Relaxed structures from a DFT study of these cases:
- the reaction O-H* + MoO2Cl2 → O-MoO2Cl* + HCl at a full inhibitor layer of trimethoxy(propyl)silane (bound by Si(nPr)(OMe)3 + H* → SiC5H13O2* + CH4O; 2.8 per nm²), less one molecule per cell, on amorphous SiO2 with 4.1 OH per nm²
- MoO2Cl2 adsorbed on a full inhibitor layer of trimethoxy(propyl)silane (bound by Si(nPr)(OMe)3 + H* → SiC5H13O2* + CH4O; 2.8 per nm²), less one molecule per cell, on amorphous SiO2 with 4.1 OH per nm²
- the reaction O-[C5H13O2Si]* + MoO2Cl2 → O-MoOCl2(O[C5H13O2Si])* at a full inhibitor layer of trimethoxy(propyl)silane (bound by Si(nPr)(OMe)3 + H* → SiC5H13O2* + CH4O; 2.8 per nm²), less one molecule per cell, on amorphous SiO2 with 4.1 OH per nm²
- the reaction O-[C5H13O2Si]* + MoO2Cl2 → O-MoOCl2(O[C5H13O2Si])* at a full inhibitor layer of trimethoxy(propyl)silane (bound by Si(nPr)(OMe)3 + H* → SiC5H13O2* + CH4O; 2.8 per nm²) on amorphous SiO2 with 4.1 OH per nm²
- MoO2Cl2 adsorbed on a full inhibitor layer of trimethoxy(propyl)silane (bound by Si(nPr)(OMe)3 + H* → SiC5H13O2* + CH4O; 2.8 per nm²) on amorphous SiO2 with 4.1 OH per nm²
- the reaction O-H* + MoO2Cl2 → O-MoO2Cl* + HCl at a full inhibitor layer of trimethoxy(propyl)silane (bound by Si(nPr)(OMe)3 + H* → SiC5H13O2* + CH4O; 2.8 per nm²) on amorphous SiO2 with 4.1 OH per nm²

They can include metastable forms and reference structures, such as a clean host or a free molecule. Learned potentials proposed many of the starting structures, and made any amorphous part.

A slab (C20Cl2H60MoO70Si33), relaxed in r2SCAN+rVV10 with the first 34 atoms held:
186
Lattice="12.0481 0 0 -0.1842 12.0409 0 0 0 30" pbc="T T F"
H 6.495 8.504 6
H 1.397 2.37 6.221
H 5.891 4.253 6.189
H 11.44 11.547 6.236
O 0.269 11.591 6.618
O 0.771 2.226 6.933
O 8.161 3.645 7.092
H 10.633 4.226 7.212
Si 6.606 3.958 7.436
Si 6.571 8.685 7.449
Si 0.771 0.764 7.654
O 7.192 10.182 7.744
H 2.94 4.14 7.884
Si 9.444 3.98 8.027
O 5.941 2.668 8.148
O 7.549 7.546 8.092
O 5.076 8.57 8.086
O 2.237 0.405 8.21
O 6.488 5.182 8.481
O 9.145 0.083 8.704
O 11.695 0.874 8.784
O 9.067 5.368 8.81
O 3.884 10.753 8.875
O 9.703 2.679 8.951
Si 7.654 6.183 8.968
Si 7.948 10.878 9.001
Si 3.326 0.06 9.346
Si 10.2 1.178 9.301
Si 4.285 9.267 9.312
O 8.806 9.659 9.647
O 2.968 8.441 9.835
O 6.863 11.426 10.101
O 5.329 9.28 10.562
O 2.308 11.819 10.685
Si 3.02 4.304 9.329
O 3.034 5.898 9.473
O 4.474 1.161 9.663
Si 5.364 2.513 9.661
O 4.381 3.74 9.994
O 1.798 3.611 10.142
O 7.314 6.465 10.52
Si 2.851 7.026 10.585
O 6.556 2.629 10.767
O 10.341 1.086 10.902
Si 9.202 9.48 11.216
O 1.407 6.775 11.287
O 10.671 10.052 11.486
O 11.75 3.261 11.564
O 4.127 7.047 11.602
Si 1.321 3.326 11.665
O 9.027 7.966 11.724
Si 7.108 11.471 11.718
O 9.064 3.162 11.822
Si 10.485 2.331 11.927
Si 4.98 8.408 11.923
O 7.941 0.859 12.049
Si 7.599 2.428 11.987
Si 7.68 7.088 11.964
Si 1.99 0.307 12.119
O 8.173 10.345 12.101
O 1.992 1.939 12.201
O 0.296 11.867 12.339
O 6.415 7.969 12.519
O 1.746 4.574 12.64
Si 1.191 6.112 12.763
Si 11.399 10.651 12.799
O 5.895 11.276 12.776
O 4.003 9.282 12.869
O 7.992 5.955 13.044
O 2.722 11.632 13.242
O 0.241 9.399 13.305
O 10.733 1.832 13.427
O 11.751 6.056 13.402
O 7.059 2.816 13.459
H 9.312 3.888 13.591
O 1.943 7.209 13.714
Si 3.336 10.302 13.936
O 10.348 11.294 13.869
Si 1.122 8.503 14.327
Si 5.902 11.349 14.423
Si 10.244 0.735 14.515
O 9.261 4.205 14.501
H 5.389 4.824 14.489
Si 8.569 5.674 14.543
H 4.453 3.315 14.609
O 8.698 1.095 14.834
Si 7.322 1.961 14.844
O 6.15 0.842 14.873
H 1.147 2.259 14.92
H 3.649 4.873 14.87
Si 11.321 6.471 14.946
O 9.738 6.758 14.902
H 4.431 7.67 14.867
O 2.268 9.505 14.857
O 4.476 10.798 14.947
C 4.579 4.322 15.023
O 7.025 10.429 15.125
H 2.624 1.329 15.305
O 0.074 7.846 15.361
H 9.69 9.327 15.366
C 1.911 2.07 15.682
O 7.424 5.716 15.66
H 7.021 6.599 15.835
O 11.06 0.908 15.874
H 2.445 3.001 15.874
C 4.778 7.678 15.901
O 6.168 7.998 15.944
O 11.777 5.321 15.978
O 7.123 2.873 16.138
H 4.644 6.683 16.322
O 4.846 4.288 16.419
Si 6.866 9.412 16.416
C 9.58 9.491 16.436
H 4.185 8.397 16.47
H 9.843 3.107 16.644
H 9.649 10.561 16.639
O 0.371 11.073 16.68
O 1.33 1.64 16.903
O 8.341 8.967 16.904
Si 0.109 0.57 17.033
H 2.272 6.618 17.033
H 10.382 8.971 16.956
H 4.708 1.204 17.092
Si 5.927 3.324 17.178
H 9.038 4.532 17.323
H 0.864 9.216 17.38
H 2.201 10.388 17.383
H 4.859 10.334 17.51
C 9.652 3.661 17.561
Si 11.766 5.286 17.627
C 1.129 10.258 17.564
H 8.992 0.216 17.761
H 1.783 4.144 17.757
C 5.893 10.135 17.813
C 5.106 1.833 17.897
H 5.89 6.068 17.996
C 2.409 6.206 18.041
O 11.054 6.72 17.986
H 3.431 5.818 18.068
H 6.313 11.115 18.064
O 10.887 4.035 18.176
H 3.194 2.719 18.339
H 9.098 3.035 18.257
C 1.43 5.047 18.265
H 7.625 5.912 18.314
H 5.867 1.232 18.408
O 6.54 4.146 18.448
C 6.635 5.555 18.606
H 0.92 10.488 18.614
C 9.086 0.093 18.845
C 11.559 0.725 18.775
H 5.451 8.263 18.804
H 3.008 0.277 18.864
H 11.22 1.755 18.931
C 3.989 2.203 18.88
H 2.927 8.154 18.862
H 10.553 10.755 18.892
H 9.628 7.813 18.954
C 5.919 9.223 19.049
C 2.26 7.314 19.075
H 1.238 7.697 19.1
C 10.366 7.042 19.184
H 8.19 11.37 19.164
H 8.785 1.039 19.301
H 1.395 4.78 19.328
H 6.957 8.99 19.309
C 10.319 11.761 19.258
H 0.42 0.636 19.382
C 3.402 0.993 19.59
H 4.369 2.913 19.622
H 9.848 6.169 19.592
H 6.454 5.793 19.656
H 11.061 7.423 19.939
H 4.168 10.055 20.02
H 2.505 6.942 20.073
H 4.164 0.485 20.184
H 2.586 1.28 20.258
C 5.214 9.837 20.251
H 10.356 11.696 20.35
H 5.688 10.779 20.539
O 6.531 1.659 20.782
Cl 8.948 3.83 20.961
H 5.237 9.167 21.113
O 5.736 4.164 21.453
Mo 6.96 3.033 21.643
Cl 7.094 2.49 23.821

A slab (C20Cl2H60MoO70Si33), relaxed in r2SCAN+rVV10 with the first 34 atoms held:
186
Lattice="12.0481 0 0 -0.1842 12.0409 0 0 0 30" pbc="T T F"
H 6.495 8.504 6
H 1.397 2.37 6.221
H 5.891 4.253 6.189
H 11.44 11.547 6.236
O 0.269 11.591 6.618
O 0.771 2.226 6.933
O 8.161 3.645 7.092
H 10.633 4.226 7.212
Si 6.606 3.958 7.436
Si 6.571 8.685 7.449
Si 0.771 0.764 7.654
O 7.192 10.182 7.744
H 2.94 4.14 7.884
Si 9.444 3.98 8.027
O 5.941 2.668 8.148
O 7.549 7.546 8.092
O 5.076 8.57 8.086
O 2.237 0.405 8.21
O 6.488 5.182 8.481
O 9.145 0.083 8.704
O 11.695 0.874 8.784
O 9.067 5.368 8.81
O 3.884 10.753 8.875
O 9.703 2.679 8.951
Si 7.654 6.183 8.968
Si 7.948 10.878 9.001
Si 3.326 0.06 9.346
Si 10.2 1.178 9.301
Si 4.285 9.267 9.312
O 8.806 9.659 9.647
O 2.968 8.441 9.835
O 6.863 11.426 10.101
O 5.329 9.28 10.562
O 2.308 11.819 10.685
Si 3.013 4.3 9.328
O 3.032 5.896 9.465
O 4.47 1.16 9.659
Si 5.359 2.512 9.66
O 4.373 3.737 9.992
O 1.789 3.611 10.141
O 7.3 6.471 10.512
Si 2.858 7.023 10.576
O 6.533 2.618 10.778
O 10.355 1.109 10.905
Si 9.191 9.474 11.218
O 1.414 6.776 11.281
O 10.664 10.035 11.493
O 11.737 3.293 11.578
O 4.131 7.043 11.597
O 9.034 3.173 11.736
Si 1.306 3.327 11.663
O 9.015 7.959 11.731
Si 7.108 11.482 11.716
Si 10.449 2.378 11.923
Si 4.987 8.402 11.921
Si 7.602 2.445 11.982
Si 7.677 7.066 11.96
Si 1.986 0.303 12.119
O 7.936 0.866 12.066
O 8.166 10.347 12.1
O 1.969 1.934 12.202
O 0.302 11.841 12.349
O 6.415 7.948 12.526
O 1.758 4.572 12.638
Si 1.209 6.11 12.751
Si 11.389 10.639 12.803
O 5.885 11.28 12.764
O 4.01 9.272 12.876
O 7.991 5.896 13.003
O 2.729 11.631 13.239
O 0.209 9.378 13.336
O 10.715 1.844 13.416
O 11.766 6.062 13.383
O 7.061 2.827 13.459
O 1.953 7.208 13.71
Si 3.342 10.301 13.933
O 10.339 11.296 13.866
Si 1.128 8.495 14.33
Si 5.904 11.346 14.408
Si 10.241 0.742 14.496
O 9.289 4.172 14.478
H 5.388 4.844 14.478
Si 8.586 5.641 14.491
H 4.457 3.336 14.621
Si 7.325 1.966 14.831
O 9.728 6.769 14.818
O 6.163 0.834 14.871
O 8.704 1.103 14.86
H 3.649 4.894 14.867
Si 11.306 6.486 14.904
H 4.378 7.613 14.914
O 2.267 9.505 14.854
O 4.48 10.797 14.948
H 1.141 2.361 14.972
C 4.582 4.348 15.021
H 10.038 4.048 15.07
O 7.028 10.404 15.082
H 2.586 1.352 15.247
H 9.772 9.359 15.35
O 0.1 7.808 15.38
O 7.432 5.702 15.602
C 1.917 2.092 15.697
H 7.01 6.578 15.754
O 11.078 0.923 15.851
H 2.495 2.985 15.937
O 11.646 5.269 15.929
C 4.741 7.683 15.941
O 6.137 7.982 15.937
O 7.112 2.877 16.131
O 4.857 4.332 16.418
H 4.597 6.72 16.432
Si 6.887 9.381 16.367
C 9.588 9.493 16.413
H 4.171 8.451 16.467
H 9.575 10.563 16.636
O 0.348 11.048 16.671
O 8.363 8.875 16.791
O 1.351 1.603 16.902
H 9.726 2.759 16.903
Si 0.111 0.555 17.015
H 10.39 9.017 16.972
H 4.696 1.239 17.077
H 9.066 4.399 17.137
Si 5.925 3.347 17.17
H 2.277 6.778 17.214
H 0.811 9.196 17.399
H 2.168 10.342 17.378
C 9.592 3.572 17.618
Si 11.642 5.279 17.585
C 1.096 10.235 17.566
H 4.93 10.238 17.59
H 8.967 0.291 17.767
C 6.003 10.156 17.796
C 5.087 1.866 17.887
H 1.839 4.412 17.884
H 6.194 6.126 17.879
O 10.815 6.66 17.881
H 6.349 11.189 17.912
O 10.858 3.97 18.141
H 3.161 2.729 18.325
C 1.272 5.232 18.338
H 7.862 5.763 18.341
C 2.072 6.535 18.264
H 5.845 1.261 18.4
H 8.967 3.215 18.434
O 6.551 4.156 18.446
C 6.814 5.548 18.563
H 1.47 7.364 18.65
H 0.895 10.489 18.612
H 3.99 5.622 18.666
H 2.997 0.291 18.836
C 11.566 0.715 18.76
C 9.072 0.188 18.852
H 11.27 1.755 18.927
C 3.963 2.223 18.866
H 10.479 10.78 18.882
C 3.377 6.444 19.041
H 3.957 7.367 18.966
H 9.56 7.825 18.984
H 5.936 8.331 18.958
C 10.386 7.131 19.148
C 6.237 9.375 19.097
H 8.141 11.515 19.201
H 8.829 1.158 19.29
H 7.31 9.343 19.309
C 10.291 11.794 19.252
H 0.428 0.587 19.359
H 1.139 4.94 19.388
C 3.391 1 19.569
H 4.33 2.936 19.611
H 6.585 5.852 19.587
H 11.198 7.655 19.662
H 10.036 6.311 19.782
H 4.162 0.49 20.149
H 3.185 6.255 20.1
H 4.414 9.983 20.1
H 2.578 1.272 20.247
C 5.491 9.967 20.284
H 10.335 11.727 20.344
H 5.807 10.998 20.464
O 6.498 1.758 20.781
Cl 8.878 3.97 21.059
H 5.669 9.394 21.197
O 5.633 4.255 21.387
Mo 6.866 3.147 21.645
Cl 6.908 2.63 23.834

A slab (C20Cl2H60MoO70Si33), relaxed in r2SCAN+rVV10 with the first 34 atoms held:
186
Lattice="12.0481 0 0 -0.1842 12.0409 0 0 0 30" pbc="T T F"
H 6.495 8.504 6
H 1.397 2.37 6.221
H 5.891 4.253 6.189
H 11.44 11.547 6.236
O 0.269 11.591 6.618
O 0.771 2.226 6.933
O 8.161 3.645 7.092
H 10.633 4.226 7.212
Si 6.606 3.958 7.436
Si 6.571 8.685 7.449
Si 0.771 0.764 7.654
O 7.192 10.182 7.744
H 2.94 4.14 7.884
Si 9.444 3.98 8.027
O 5.941 2.668 8.148
O 7.549 7.546 8.092
O 5.076 8.57 8.086
O 2.237 0.405 8.21
O 6.488 5.182 8.481
O 9.145 0.083 8.704
O 11.695 0.874 8.784
O 9.067 5.368 8.81
O 3.884 10.753 8.875
O 9.703 2.679 8.951
Si 7.654 6.183 8.968
Si 7.948 10.878 9.001
Si 3.326 0.06 9.346
Si 10.2 1.178 9.301
Si 4.285 9.267 9.312
O 8.806 9.659 9.647
O 2.968 8.441 9.835
O 6.863 11.426 10.101
O 5.329 9.28 10.562
O 2.308 11.819 10.685
Si 3.014 4.3 9.327
O 3.031 5.895 9.465
O 4.469 1.161 9.659
Si 5.359 2.513 9.659
O 4.374 3.739 9.992
O 1.793 3.606 10.139
O 7.301 6.469 10.513
Si 2.857 7.023 10.576
O 6.533 2.617 10.775
O 10.354 1.112 10.905
Si 9.191 9.472 11.218
O 1.412 6.776 11.278
O 10.665 10.03 11.494
O 11.737 3.3 11.57
O 4.129 7.043 11.596
O 9.031 3.18 11.734
Si 1.306 3.326 11.66
O 9.013 7.958 11.733
Si 7.11 11.484 11.716
Si 10.448 2.387 11.916
Si 4.985 8.401 11.921
Si 7.6 2.448 11.98
Si 7.675 7.065 11.962
Si 1.986 0.301 12.12
O 7.937 0.869 12.067
O 8.167 10.348 12.099
O 1.964 1.932 12.203
O 0.305 11.834 12.352
O 6.413 7.948 12.527
O 1.762 4.571 12.634
Si 1.211 6.108 12.749
Si 11.383 10.64 12.806
O 5.886 11.281 12.763
O 4.011 9.271 12.877
O 7.984 5.899 13.012
O 2.733 11.632 13.24
O 10.713 1.86 13.411
O 11.772 6.051 13.388
O 0.192 9.378 13.357
O 7.055 2.832 13.455
O 1.955 7.213 13.702
Si 3.345 10.301 13.935
O 10.324 11.31 13.852
Si 1.127 8.492 14.334
Si 5.908 11.349 14.407
Si 10.236 0.756 14.486
O 9.264 4.18 14.509
H 5.372 4.922 14.473
Si 8.577 5.657 14.503
H 4.432 3.418 14.599
Si 7.319 1.979 14.83
O 9.732 6.778 14.807
O 6.165 0.837 14.87
O 8.705 1.126 14.867
H 3.636 4.979 14.873
Si 11.306 6.478 14.907
O 2.268 9.504 14.853
O 4.486 10.795 14.949
H 1.181 2.387 15.014
C 4.565 4.423 15.014
H 4.378 7.747 15.021
H 10.021 4.064 15.093
O 7.042 10.415 15.074
H 2.579 1.311 15.278
H 9.846 9.304 15.298
O 0.114 7.789 15.388
O 7.427 5.74 15.617
C 1.942 2.074 15.737
O 11.094 0.929 15.828
H 7.02 6.618 15.789
O 11.616 5.255 15.935
H 2.558 2.936 15.994
C 4.748 7.783 16.047
O 6.152 8.033 16.043
O 7.086 2.893 16.124
C 9.642 9.511 16.346
O 4.848 4.387 16.409
Si 6.953 9.427 16.389
H 4.577 6.812 16.514
H 9.59 10.593 16.488
H 4.206 8.556 16.595
O 8.432 8.881 16.747
O 0.357 11.045 16.656
O 1.346 1.593 16.933
H 9.755 2.739 16.876
Si 0.104 0.545 17.005
H 4.595 1.311 16.994
H 10.451 9.106 16.95
Si 5.891 3.37 17.152
H 2.252 6.766 17.226
H 8.968 4.289 17.264
H 0.836 9.189 17.364
H 2.165 10.366 17.419
Si 11.593 5.275 17.592
C 1.088 10.231 17.562
H 5.131 10.507 17.646
C 9.586 3.48 17.658
C 5.014 1.89 17.826
C 6.185 10.277 17.843
H 1.781 4.416 17.928
H 6.142 6.129 17.876
O 10.745 6.648 17.861
H 6.673 11.251 17.978
H 9.364 0.27 18.234
O 10.835 3.955 18.156
H 5.755 1.238 18.301
H 3.109 2.769 18.318
C 2.032 6.541 18.276
O 6.519 4.162 18.442
C 1.217 5.249 18.363
H 7.811 5.787 18.352
H 9.042 3.003 18.473
C 6.764 5.559 18.565
H 1.436 7.383 18.644
H 0.839 10.458 18.604
C 11.431 0.699 18.701
H 3.939 5.616 18.708
H 2.958 0.305 18.788
C 3.914 2.242 18.834
H 10.084 10.909 18.764
H 11.292 1.768 18.894
H 9.587 7.928 18.937
H 3.917 7.363 18.998
H 5.957 8.429 18.952
C 9.941 11.979 18.952
C 3.328 6.446 19.071
C 10.368 7.187 19.116
C 6.324 9.447 19.127
H 0.144 0.376 19.424
H 1.072 4.973 19.416
H 7.387 9.34 19.368
C 3.337 1.016 19.527
H 4.302 2.936 19.585
H 6.523 5.859 19.587
H 11.22 7.672 19.604
H 9.973 6.414 19.781
H 4.101 0.51 20.121
H 3.121 6.263 20.128
H 4.509 10.113 20.104
H 2.51 1.285 20.189
C 5.581 10.055 20.309
C 9.605 0.133 20.371
O 6.611 1.776 20.517
H 5.93 11.072 20.506
H 8.461 11.675 20.524
H 9.47 1.197 20.582
Cl 8.82 4.161 21.023
H 10.132 11.782 21.103
H 5.719 9.464 21.217
O 5.561 4.143 21.341
Mo 6.879 3.116 21.489
Cl 6.973 2.41 23.622

A slab (C20H60O68Si33), relaxed in r2SCAN+rVV10 with the first 34 atoms held:
181
Lattice="12.0481 0 0 -0.1842 12.0409 0 0 0 30" pbc="T T F"
H 6.495 8.504 6
H 1.397 2.37 6.221
H 5.891 4.253 6.189
H 11.44 11.547 6.235
O 0.269 11.591 6.618
O 0.771 2.226 6.933
O 8.161 3.645 7.092
H 10.633 4.226 7.212
Si 6.606 3.958 7.436
Si 6.571 8.685 7.449
Si 0.771 0.764 7.654
O 7.192 10.182 7.744
H 2.94 4.14 7.884
Si 9.444 3.98 8.027
O 5.941 2.668 8.148
O 7.549 7.546 8.092
O 5.076 8.57 8.086
O 2.237 0.405 8.21
O 6.488 5.182 8.481
O 9.145 0.083 8.704
O 11.695 0.874 8.784
O 9.067 5.368 8.81
O 3.884 10.753 8.875
O 9.703 2.679 8.951
Si 7.654 6.183 8.968
Si 7.948 10.878 9.001
Si 3.326 0.06 9.346
Si 10.2 1.178 9.301
Si 4.285 9.267 9.312
O 8.806 9.659 9.647
O 2.968 8.441 9.835
O 6.863 11.426 10.101
O 5.329 9.28 10.562
O 2.308 11.819 10.685
Si 3.015 4.3 9.327
O 3.041 5.896 9.46
O 4.47 1.16 9.659
Si 5.359 2.511 9.659
O 4.373 3.735 9.993
O 1.79 3.616 10.142
O 7.301 6.469 10.512
Si 2.86 7.021 10.572
O 6.536 2.615 10.773
O 10.353 1.107 10.905
Si 9.184 9.474 11.221
O 1.413 6.776 11.266
O 10.652 10.046 11.503
O 11.734 3.29 11.571
O 4.129 7.041 11.596
O 9.035 3.174 11.738
Si 1.302 3.328 11.662
O 9.014 7.958 11.733
Si 7.104 11.484 11.717
Si 10.448 2.376 11.924
Si 4.988 8.399 11.921
Si 7.602 2.444 11.979
Si 7.678 7.06 11.962
Si 1.981 0.304 12.117
O 7.938 0.865 12.065
O 8.153 10.341 12.102
O 1.968 1.936 12.201
O 0.296 11.847 12.348
O 6.415 7.941 12.527
O 1.742 4.576 12.638
Si 1.195 6.115 12.735
Si 11.38 10.651 12.812
O 5.877 11.291 12.762
O 4.013 9.269 12.876
O 7.994 5.887 13.001
O 2.722 11.626 13.236
O 11.742 6.087 13.346
O 0.198 9.387 13.342
O 10.713 1.853 13.42
O 7.055 2.829 13.452
O 1.938 7.21 13.699
Si 3.338 10.298 13.929
O 10.339 11.31 13.882
Si 1.117 8.495 14.326
Si 5.896 11.356 14.406
Si 10.238 0.759 14.509
O 9.26 4.16 14.523
H 5.348 4.87 14.458
Si 8.567 5.633 14.5
H 4.461 3.332 14.561
Si 7.318 1.976 14.828
H 3.603 4.861 14.825
O 9.713 6.76 14.822
O 2.263 9.499 14.848
O 6.156 0.842 14.873
O 8.698 1.114 14.866
Si 11.293 6.485 14.878
H 4.359 7.626 14.897
O 4.473 10.802 14.945
H 1.279 2.423 15.04
C 4.55 4.34 14.981
H 10.05 4.059 15.067
O 7.022 10.416 15.079
H 2.549 1.197 15.303
O 0.088 7.801 15.372
H 9.754 9.332 15.352
O 7.397 5.712 15.592
H 6.981 6.593 15.734
C 1.998 2.023 15.764
O 11.073 0.949 15.867
O 11.647 5.243 15.866
C 4.726 7.688 15.922
O 6.119 7.996 15.916
H 2.707 2.808 16.027
O 7.096 2.896 16.116
O 4.805 4.306 16.382
H 4.59 6.717 16.401
Si 6.87 9.391 16.36
C 9.581 9.462 16.418
H 4.153 8.445 16.46
H 9.605 10.529 16.65
O 0.351 11.067 16.664
O 8.339 8.882 16.802
Si 0.101 0.568 17.032
O 1.35 1.609 16.958
H 10.372 8.955 16.968
H 4.761 1.245 17.211
H 9.501 2.641 17.227
Si 5.926 3.399 17.155
H 9.075 4.362 17.241
H 2.23 6.866 17.188
H 0.98 9.245 17.346
H 2.229 10.509 17.361
Si 11.679 5.196 17.519
C 1.17 10.301 17.54
H 4.901 10.254 17.557
H 1.945 4.455 17.667
H 8.971 0.21 17.756
C 9.57 3.565 17.801
C 5.97 10.162 17.783
H 6.132 6.242 17.915
O 10.821 6.542 17.887
H 6.322 11.191 17.913
C 5.148 1.931 17.974
O 10.943 3.857 18.06
C 1.337 5.186 18.21
H 7.835 5.889 18.213
C 2.036 6.549 18.22
H 3.233 2.817 18.42
O 6.56 4.261 18.375
H 5.94 1.38 18.5
C 6.816 5.645 18.519
H 4.006 5.752 18.603
H 1.37 7.308 18.643
H 0.942 10.507 18.591
H 9.043 3.44 18.747
C 9.068 0.101 18.84
C 11.552 0.685 18.78
H 5.845 8.332 18.926
H 10.509 10.73 18.872
H 3.062 0.378 18.967
H 11.243 1.716 18.97
C 4.036 2.308 18.959
C 3.336 6.513 19.008
H 3.85 7.476 18.984
H 9.602 7.666 19.07
C 6.171 9.365 19.078
H 1.265 4.8 19.235
C 10.38 6.91 19.184
H 8.155 11.401 19.171
H 8.797 1.061 19.285
H 7.241 9.301 19.301
C 10.294 11.736 19.251
H 0.417 0.556 19.374
H 6.679 5.907 19.571
C 3.454 1.103 19.685
H 4.424 3.026 19.689
H 9.963 6.053 19.722
H 11.203 7.33 19.772
H 3.144 6.262 20.054
H 4.357 10.026 20.064
H 4.215 0.601 20.286
H 2.637 1.394 20.35
C 5.43 9.964 20.264
H 10.328 11.659 20.342
H 5.782 10.979 20.467
H 5.571 9.37 21.17

A slab (C20Cl2H60MoO70Si33), relaxed in r2SCAN+rVV10 with the first 34 atoms held:
186
Lattice="12.0481 0 0 -0.1842 12.0409 0 0 0 30" pbc="T T F"
H 6.495 8.504 6
H 1.397 2.37 6.221
H 5.891 4.253 6.189
H 11.44 11.547 6.235
O 0.269 11.591 6.618
O 0.771 2.226 6.933
O 8.161 3.645 7.092
H 10.633 4.226 7.212
Si 6.606 3.958 7.436
Si 6.571 8.685 7.449
Si 0.771 0.764 7.654
O 7.192 10.182 7.744
H 2.94 4.14 7.884
Si 9.444 3.98 8.027
O 5.941 2.668 8.148
O 7.549 7.546 8.092
O 5.076 8.57 8.086
O 2.237 0.405 8.21
O 6.488 5.182 8.481
O 9.145 0.083 8.704
O 11.695 0.874 8.784
O 9.067 5.368 8.81
O 3.884 10.753 8.875
O 9.703 2.679 8.951
Si 7.654 6.183 8.968
Si 7.948 10.878 9.001
Si 3.326 0.06 9.346
Si 10.2 1.178 9.301
Si 4.285 9.267 9.312
O 8.806 9.659 9.647
O 2.968 8.441 9.835
O 6.863 11.426 10.101
O 5.329 9.28 10.562
O 2.308 11.819 10.685
Si 3.005 4.314 9.327
O 3.008 5.904 9.498
Si 5.346 2.518 9.645
O 4.467 1.164 9.658
O 4.365 3.744 9.989
O 1.78 3.619 10.125
O 7.326 6.462 10.527
Si 2.824 7.038 10.605
O 6.558 2.64 10.709
O 10.358 1.095 10.906
Si 9.219 9.496 11.214
O 1.375 6.799 11.312
O 10.687 10.068 11.495
O 11.752 3.285 11.568
O 4.105 7.063 11.62
O 9.067 3.209 11.668
Si 1.322 3.342 11.655
O 9.032 7.982 11.729
Si 7.129 11.498 11.72
Si 10.459 2.382 11.89
Si 7.627 2.482 11.901
Si 4.977 8.418 11.926
O 7.937 0.903 12.039
Si 7.707 7.076 11.969
Si 1.996 0.326 12.12
O 8.198 10.371 12.093
O 2.008 1.96 12.176
O 0.29 11.924 12.358
O 6.411 7.932 12.535
O 1.737 4.6 12.622
H 4.555 4.14 12.686
Si 1.175 6.131 12.796
Si 11.366 10.726 12.814
O 5.952 11.258 12.805
O 4.034 9.313 12.876
O 8.051 5.954 13.056
O 2.732 11.651 13.236
O 7.085 2.953 13.334
O 10.633 1.954 13.434
O 0.199 9.494 13.389
O 11.783 5.999 13.542
C 4.663 4.543 13.693
O 1.911 7.268 13.711
H 5.661 4.973 13.793
H 3.923 5.332 13.837
O 10.256 11.407 13.804
Si 3.376 10.342 13.945
H 9.922 3.882 14.234
Si 1.122 8.572 14.35
Si 5.926 11.476 14.44
Si 10.146 0.822 14.504
H 5.903 7.613 14.541
O 4.442 3.486 14.629
Si 8.569 5.678 14.579
O 6.073 1.012 14.711
Si 7.249 2.132 14.734
H 0.485 2.813 14.687
O 9.146 4.165 14.727
O 8.626 1.277 14.865
H 2.068 2.005 14.872
O 9.754 6.733 14.937
O 2.308 9.532 14.857
O 4.515 10.876 14.939
Si 11.348 6.519 15.059
C 1.368 2.715 15.323
H 9.398 9.34 15.337
O 7.11 10.806 15.296
H 1.858 3.684 15.378
O 0.085 7.912 15.4
O 7.321 5.836 15.566
Cl 5.161 7.879 15.568
H 3.28 5.647 15.766
O 10.966 0.896 15.867
O 6.777 3.108 15.941
Si 5.169 3.424 16.083
O 11.783 5.465 16.2
H 10.769 10.027 16.242
C 9.811 9.51 16.334
O 0.898 11.66 16.388
O 1.004 2.314 16.641
H 2.948 11.545 16.621
O 5.02 4.977 16.713
C 3.622 5.355 16.759
H 9.958 8.554 16.827
Si 0.2 0.91 16.878
Si 7.439 10.83 16.933
H 4.689 1.261 17.053
H 3.26 2.261 17.11
H 10.248 2.791 17.057
H 3.024 4.519 17.125
O 8.949 10.315 17.117
C 2.038 11.294 17.163
C 4.342 2.277 17.266
H 9.369 4.3 17.295
H 2.015 10.218 17.337
H 3.53 6.188 17.444
Mo 6.827 6.293 17.387
H 8.536 0.956 17.546
H 4.318 9.695 17.507
H 6.795 1.082 17.621
O 7.871 7.59 17.556
O 6.36 9.864 17.68
C 7.631 0.416 17.843
C 9.969 3.542 17.794
H 2.098 7.683 17.782
Si 11.621 5.549 17.85
H 4.884 11.324 17.91
O 10.458 6.685 18.019
C 5.064 10.255 18.076
H 2.061 11.806 18.132
O 7.484 5.072 18.342
H 0.508 8.16 18.301
O 11.139 4.1 18.397
H 9.353 3.095 18.571
C 1.394 7.598 18.617
C 11.843 0.776 18.676
C 4.655 2.658 18.724
H 10.394 11.07 18.687
H 1.904 5.47 18.765
C 1.03 6.117 18.84
H 0.043 10.695 18.831
H 11.033 1.466 18.922
H 5.738 2.696 18.872
H 4.302 3.675 18.923
Cl 5.211 7.061 18.899
H 9.651 8.213 19.114
H 4.928 10.035 19.137
H 0.662 1.168 19.223
C 11.321 11.401 19.161
C 10.066 7.219 19.28
C 7.671 0.116 19.358
H 4.37 0.68 19.577
H 2.938 1.712 19.641
H 8.189 11.34 19.555
C 4.027 1.706 19.732
H 9.3 6.586 19.734
H 2.286 9.285 19.666
H 6.509 11.784 19.674
H 0.687 5.987 19.875
C 1.982 8.254 19.861
H 7.427 2.181 20.016
H 10.917 7.3 19.963
H 9.089 1.606 20.05
C 8.053 1.311 20.223
H 2.855 7.709 20.221
H 1.243 8.274 20.666
C 11.189 11.319 20.676
H 4.279 1.991 20.756
H 10.924 10.308 20.997
H 10.417 11.999 21.042
H 0.079 11.591 21.167
H 7.955 1.071 21.284
